Relaxed structures: Al3Sc(111) on Al-ended LiAlO2(101) (γ-LiAlO2 structure)

The metal film is strained to fit the substrate, and the learned potential PET-MAD placed it. DFT then relaxed the substrate's upper half and the film's two nearest planes, with the rest of the film rigid.

The interface (60 Al, 24 Li, 48 O and 12 Sc atoms), relaxed in r2SCAN+rVV10:
144
Lattice="8.0807 -5.1427 0 8.0807 5.1427 0 0 0 31.754" pbc="T T F"
Li 9.584 -2.562 5.5
Li 9.584 2.581 5.5
O 8.495 -3.87 6.081
O 8.495 1.273 6.081
Li 8.352 -0.589 6.254
Li 8.352 4.554 6.254
O 2.056 -1.148 6.477
O 10.137 -1.148 6.477
Li 2.047 0.66 6.793
Li 10.128 0.66 6.793
Li 5.678 -0.898 7.146
Li 13.758 -0.898 7.146
O 5.776 1.044 7.212
O 13.856 1.044 7.212
Al 7.399 -3.447 7.369
Al 7.399 1.695 7.369
O 7.33 -1.665 7.586
O 7.33 3.477 7.586
Al 2.741 -1.69 7.976
Al 10.822 -1.69 7.976
O 3.009 1.705 7.983
O 11.09 1.705 7.983
O 4.24 -0.852 8.418
O 12.321 -0.852 8.418
Al 4.511 0.915 8.41
Al 12.592 0.915 8.41
O 8.052 -4.273 8.824
O 8.052 0.87 8.824
Al 8.032 -0.891 9.026
Al 8.032 4.252 9.026
O 9.645 -1.52 9.306
O 9.645 3.623 9.306
Li 9.677 -3.51 9.478
Li 9.677 1.633 9.478
Li 5.18 -1.602 9.969
Li 13.261 -1.602 9.969
O 5.033 1.492 9.987
O 13.114 1.492 9.987
Li 6.842 -4.16 10.406
O 6.989 -1.081 10.438
Li 6.842 0.983 10.406
O 6.989 4.062 10.438
Li 2.348 -0.959 10.96
Li 10.429 -0.959 10.96
O 2.381 1.067 11.124
O 10.461 1.067 11.124
Al 4.003 1.671 11.402
Al 12.084 1.671 11.402
O 4.009 -1.715 11.604
O 12.08 -1.713 11.603
O 7.75 -3.43 11.979
Al 7.554 -1.676 11.993
O 7.747 1.708 11.982
Al 7.549 3.462 11.994
Al 9.241 -4.249 12.395
O 9.047 -0.863 12.428
Al 9.242 0.893 12.392
O 9.04 4.282 12.426
O 4.713 0.855 12.778
O 12.798 0.867 12.783
Al 4.732 -0.894 12.971
Al 12.802 -0.882 12.961
O 6.358 -1.48 13.288
O 6.337 3.655 13.274
Li 6.33 -3.506 13.509
Li 6.317 1.617 13.537
Li 10.032 -1.627 13.878
O 9.817 1.481 13.947
Li 10.01 3.513 13.885
O 9.812 -3.659 13.956
O 3.718 -1.084 14.398
O 11.791 -1.056 14.397
Li 3.533 0.917 14.425
Li 11.621 0.948 14.451
Li 7.129 4.226 14.919
Li 7.179 -0.947 14.963
O 7.201 -4.073 15.195
O 7.216 0.985 15.236
Al 8.809 -3.421 15.384
Al 8.81 1.691 15.376
O 8.875 -1.662 15.546
O 8.746 3.451 15.477
O 4.621 1.726 15.724
O 12.694 1.731 15.812
Al 4.232 -1.729 15.936
Al 12.42 -1.723 15.875
O 13.857 -0.893 16.499
Al 5.958 0.928 16.503
Al 14.057 0.888 16.48
O 5.636 -0.857 16.635
O 9.645 0.943 16.746
O 1.4 0.892 16.786
Al 9.611 -0.837 16.892
Al 9.393 4.258 16.866
O 2.965 -1.384 17.069
O 11.312 -1.297 17.166
Al 5.699 -1.246 18.541
Al 9.592 -3.782 18.607
Al 9.619 1.221 18.628
Sc 13.708 -1.22 18.697
Al 6.936 -3.714 18.993
Al 10.93 -1.48 19.004
Al 6.943 1.276 19.012
Sc 2.944 -1.297 19.12
Al 4.211 1.269 19.139
Al 12.394 1.443 19.12
Al 8.316 3.707 19.166
Sc 8.268 -1.265 19.398
Sc 10.968 0.385 21.345
Sc 8.308 -4.718 21.391
Al 12.356 -2.184 21.365
Sc 5.607 0.348 21.449
Al 13.684 0.398 21.366
Al 6.921 2.976 21.396
Al 4.257 -2.193 21.497
Al 6.923 -2.2 21.536
Al 9.671 -2.193 21.516
Al 2.922 0.415 21.483
Al 8.289 0.475 21.511
Al 9.633 2.984 21.476
Sc 5.6 -3.039 23.834
Al 8.293 -3.039 23.834
Sc 10.987 -3.039 23.834
Al 1.559 -0.468 23.834
Al 4.253 -0.468 23.834
Al 6.946 -0.468 23.834
Al 9.64 -0.468 23.834
Al 12.333 -0.468 23.834
Al 15.027 -0.468 23.834
Al 5.6 2.103 23.834
Sc 8.293 2.103 23.834
Al 10.987 2.103 23.834
Al 6.946 -3.896 26.189
Al 9.64 -3.896 26.189
Sc 2.906 -1.325 26.189
Al 5.6 -1.325 26.189
Sc 8.293 -1.325 26.189
Al 10.987 -1.325 26.189
Sc 13.68 -1.325 26.189
Al 4.253 1.246 26.189
Al 6.946 1.246 26.189
Al 9.64 1.246 26.189
Al 12.333 1.246 26.189
Al 8.293 3.818 26.189

The substrate's slab alone (24 Al, 24 Li and 48 O atoms), relaxed in r2SCAN+rVV10:
96
Lattice="8.0807 -5.1427 0 8.0807 5.1427 0 0 0 31.754" pbc="T T F"
Li 9.584 -2.562 5.5
Li 9.584 2.581 5.5
O 8.495 -3.87 6.081
O 8.495 1.273 6.081
Li 8.352 -0.589 6.254
Li 8.352 4.554 6.254
O 2.056 -1.148 6.477
O 10.137 -1.148 6.477
Li 2.047 0.66 6.793
Li 10.128 0.66 6.793
Li 5.678 -0.898 7.146
Li 13.758 -0.898 7.146
O 5.776 1.044 7.212
O 13.856 1.044 7.212
Al 7.399 -3.447 7.369
Al 7.399 1.695 7.369
O 7.33 -1.665 7.586
O 7.33 3.477 7.586
Al 2.741 -1.69 7.976
Al 10.822 -1.69 7.976
O 3.009 1.705 7.983
O 11.09 1.705 7.983
O 4.24 -0.852 8.418
O 12.321 -0.852 8.418
Al 4.511 0.915 8.41
Al 12.592 0.915 8.41
O 8.052 -4.273 8.824
O 8.052 0.87 8.824
Al 8.032 -0.891 9.026
Al 8.032 4.252 9.026
O 9.645 -1.52 9.306
O 9.645 3.623 9.306
Li 9.677 -3.51 9.478
Li 9.677 1.633 9.478
Li 5.18 -1.602 9.969
Li 13.261 -1.602 9.969
O 5.033 1.492 9.987
O 13.114 1.492 9.987
Li 6.842 -4.16 10.406
O 6.989 -1.081 10.438
Li 6.842 0.983 10.406
O 6.989 4.062 10.438
Li 2.348 -0.959 10.96
Li 10.429 -0.959 10.96
O 2.381 1.067 11.124
O 10.461 1.067 11.124
Al 4.003 1.671 11.402
Al 12.084 1.671 11.402
O 3.991 -1.72 11.626
O 12.072 -1.72 11.627
O 7.774 -3.423 11.932
O 7.775 1.72 11.932
Al 7.569 -1.668 11.979
Al 7.569 3.474 11.979
Al 9.25 -4.248 12.403
O 9.054 -0.861 12.438
Al 9.25 0.894 12.403
O 9.053 4.282 12.438
O 4.701 0.85 12.793
O 12.782 0.849 12.793
Al 4.706 -0.908 13.011
Al 12.786 -0.909 13.012
O 6.343 -1.496 13.232
O 6.343 3.645 13.233
Li 6.367 -3.508 13.309
Li 6.366 1.633 13.312
Li 10.038 -1.657 13.903
Li 10.038 3.486 13.902
O 9.811 -3.662 13.963
O 9.812 1.48 13.963
Li 3.499 0.972 14.427
Li 11.58 0.971 14.426
O 3.713 -1.076 14.464
O 11.794 -1.076 14.465
Li 7.182 -1.122 14.925
Li 7.181 4.016 14.926
O 7.159 -3.961 14.968
O 7.161 1.173 14.965
Al 8.787 -3.451 15.4
Al 8.787 1.69 15.4
O 8.855 -1.702 15.574
O 8.853 3.439 15.574
O 4.5 1.725 15.886
O 12.577 1.723 15.887
Al 5.864 0.762 15.993
Al 13.943 0.765 15.994
Al 4.282 -1.695 16.062
Al 12.363 -1.695 16.063
O 5.838 -0.897 16.298
O 13.919 -0.895 16.298
Al 1.642 -0.75 16.728
Al 9.723 -0.75 16.73
O 9.173 -4.312 16.826
O 9.173 0.832 16.829
O 3.117 -1.311 17.257
O 11.2 -1.313 17.26

The substrate's slab alone (24 Al, 24 Li and 48 O atoms), relaxed in r2SCAN+rVV10:
96
Lattice="8.0807 -5.1427 0 8.0807 5.1427 0 0 0 31.754" pbc="T T F"
Li 9.584 -2.562 5.5
Li 9.584 2.581 5.5
O 8.495 -3.87 6.081
O 8.495 1.273 6.081
Li 8.352 -0.589 6.254
Li 8.352 4.554 6.254
O 2.056 -1.148 6.477
O 10.137 -1.148 6.477
Li 2.047 0.66 6.793
Li 10.128 0.66 6.793
Li 5.678 -0.898 7.146
Li 13.758 -0.898 7.146
O 5.776 1.044 7.212
O 13.856 1.044 7.212
Al 7.399 -3.447 7.369
Al 7.399 1.695 7.369
O 7.33 -1.665 7.586
O 7.33 3.477 7.586
Al 2.741 -1.69 7.976
Al 10.822 -1.69 7.976
O 3.009 1.705 7.983
O 11.09 1.705 7.983
O 4.24 -0.852 8.418
O 12.321 -0.852 8.418
Al 4.511 0.915 8.41
Al 12.592 0.915 8.41
O 8.052 -4.273 8.824
O 8.052 0.87 8.824
Al 8.032 -0.891 9.026
Al 8.032 4.252 9.026
O 9.645 -1.52 9.306
O 9.645 3.623 9.306
Li 9.677 -3.51 9.478
Li 9.677 1.633 9.478
Li 5.18 -1.602 9.969
Li 13.261 -1.602 9.969
O 5.033 1.492 9.987
O 13.114 1.492 9.987
Li 6.842 -4.16 10.406
O 6.989 -1.081 10.438
Li 6.842 0.983 10.406
O 6.989 4.062 10.438
Li 2.348 -0.959 10.96
Li 10.429 -0.959 10.96
O 2.381 1.067 11.124
O 10.461 1.067 11.124
Al 4.003 1.671 11.403
Al 12.084 1.671 11.403
O 3.99 -1.72 11.621
O 12.071 -1.72 11.621
O 7.775 -3.423 11.936
O 7.775 1.719 11.936
Al 7.569 -1.664 11.98
Al 7.569 3.478 11.98
Al 9.25 -4.252 12.404
O 9.059 -0.864 12.426
Al 9.25 0.891 12.404
O 9.059 4.278 12.426
O 4.697 0.849 12.797
O 12.777 0.849 12.797
Al 4.698 -0.911 13.009
Al 12.779 -0.911 13.009
O 6.336 -1.492 13.225
O 6.336 3.651 13.225
Li 6.371 -3.526 13.283
Li 6.371 1.617 13.283
Li 10.017 -1.641 13.914
Li 10.017 3.502 13.914
O 9.802 -3.681 13.975
O 9.802 1.462 13.975
Li 3.493 0.965 14.426
Li 11.574 0.965 14.426
O 3.705 -1.086 14.46
O 11.785 -1.086 14.46
O 7.117 -3.696 15.026
Li 7.043 -1.596 15.017
O 7.117 1.447 15.026
Li 7.043 3.547 15.017
Al 8.812 -3.441 15.426
Al 8.812 1.701 15.426
O 8.882 -1.691 15.581
O 8.882 3.452 15.581
O 4.474 1.711 15.897
O 12.554 1.711 15.897
Al 5.866 0.767 15.96
Al 13.947 0.767 15.96
Al 4.266 -1.702 16.061
Al 12.347 -1.702 16.061
O 5.831 -0.893 16.265
O 13.911 -0.893 16.265
Al 1.644 -0.741 16.746
Al 9.724 -0.741 16.746
O 9.148 -4.312 16.853
O 9.148 0.83 16.853
O 3.125 -1.293 17.268
O 11.206 -1.293 17.268

The strained film alone (36 Al and 12 Sc atoms), relaxed in r2SCAN+rVV10:
48
Lattice="8.0807 -5.1427 0 8.0807 5.1427 0 0 0 31.754" pbc="T T F"
Al 1.373 0.747 19.288
Al 4.056 0.747 19.289
Al 6.76 0.747 19.288
Al 9.443 0.747 19.289
Al 12.148 0.747 19.288
Al 14.83 0.747 19.289
Al 5.409 -1.914 19.363
Al 10.796 -1.914 19.363
Al 8.102 3.229 19.363
Sc 8.102 -1.832 19.453
Sc 5.409 3.311 19.453
Sc 10.796 3.311 19.453
Al 6.744 -2.761 21.764
Al 9.46 -2.761 21.764
Sc 5.409 -0.18 21.817
Sc 10.796 -0.18 21.817
Al 2.715 -0.117 21.757
Al 8.102 -0.117 21.757
Al 13.489 -0.117 21.757
Al 4.051 2.382 21.764
Al 6.767 2.382 21.764
Al 9.438 2.382 21.764
Al 12.154 2.382 21.764
Sc 8.102 4.963 21.817
Al 8.102 -3.609 24.169
Al 4.062 -1.038 24.169
Al 6.755 -1.037 24.169
Al 9.449 -1.037 24.169
Al 12.143 -1.037 24.169
Sc 2.715 1.534 24.169
Al 5.409 1.534 24.169
Sc 8.102 1.534 24.169
Al 10.796 1.534 24.169
Sc 13.489 1.534 24.169
Al 6.755 4.105 24.169
Al 9.449 4.105 24.169
Al 5.409 -1.895 26.525
Sc 8.102 -1.895 26.525
Al 10.796 -1.895 26.525
Al 1.368 0.677 26.525
Al 4.062 0.677 26.525
Al 6.755 0.677 26.525
Al 9.449 0.677 26.525
Al 12.143 0.677 26.525
Al 14.836 0.677 26.525
Sc 5.409 3.248 26.525
Al 8.102 3.248 26.525
Sc 10.796 3.248 26.525
